Relaxed crystal structures

CaRu4As12 (Im-3), relaxed in r2SCAN:
{"group": "Im-3", "cell": {"a": 8.532}, "sites": [["Ca", "2a", 0, 0, 0], ["Ru", "8c", 0.25, 0.25, 0.25], ["As", "24g", 0, 0.1492, 0.351]]}

Ca3GaAs3 (Pnma), relaxed in r2SCAN:
{"group": "Pnma", "cell": {"a": 12.216, "b": 4.192, "c": 13.42}, "sites": [["Ca", "4c", 0.0647, 0.25, 0.1084], ["Ca", "4c", 0.2733, 0.25, 0.2847], ["Ca", "4c", 0.3526, 0.25, 0.9991], ["Ga", "4c", 0.0625, 0.25, 0.7025], ["As", "4c", 0.0421, 0.25, 0.3506], ["As", "4c", 0.1057, 0.25, 0.8864], ["As", "4c", 0.2483, 0.25, 0.6225]]}

Ca5Ga2As6 (Pbam), relaxed in r2SCAN:
{"group": "Pbam", "cell": {"a": 11.38, "b": 13.171, "c": 4.144}, "sites": [["Ca", "2a", 0, 0, 0], ["Ca", "4g", 0.0888, 0.2518, 0], ["Ca", "4g", 0.175, 0.5145, 0], ["Ga", "4h", 0.1723, 0.7121, 0.5], ["As", "4g", 0.1613, 0.8185, 0], ["As", "4h", 0.019, 0.407, 0.5], ["As", "4h", 0.1561, 0.0976, 0.5]]}

RbCaAs (P4/nmm), relaxed in r2SCAN:
{"group": "P4/nmm", "origin": 2, "cell": {"a": 5.146, "c": 7.939}, "sites": [["Rb", "2c", 0.25, 0.25, 0.3732], ["Ca", "2a", 0.75, 0.25, 0], ["As", "2c", 0.25, 0.25, 0.8154]]}

Ca3Al2As4 (C2/c), relaxed in r2SCAN:
{"group": "C2/c", "cell": {"a": 12.982, "b": 10.108, "c": 6.636, "beta": 90.79}, "sites": [["Ca", "4e", 0, 0.0988, 0.25], ["Ca", "8f", 0.1214, 0.372, 0.9758], ["Al", "8f", 0.2038, 0.1241, 0.5891], ["As", "8f", 0.1115, 0.3294, 0.4763], ["As", "8f", 0.1544, 0.088, 0.9381]]}

Ca5Sn2As6 (Pbam), relaxed in r2SCAN:
{"group": "Pbam", "cell": {"a": 11.901, "b": 13.613, "c": 4.141}, "sites": [["Ca", "2a", 0, 0, 0], ["Ca", "4g", 0.123, 0.2402, 0], ["Ca", "4g", 0.1284, 0.5658, 0], ["Sn", "4h", 0.2133, 0.8928, 0.5], ["As", "4g", 0.1261, 0.7985, 0], ["As", "4h", 0.0695, 0.3894, 0.5], ["As", "4h", 0.1688, 0.0807, 0.5]]}

CaZn2As2 (P-3m1), relaxed in r2SCANh:
{"group": "P-3m1", "cell": {"a": 4.146, "c": 6.991}, "sites": [["Ca", "1a", 0, 0, 0], ["Zn", "2d", "1/3", "2/3", 0.3691], ["As", "2d", "1/3", "2/3", 0.7404]]}
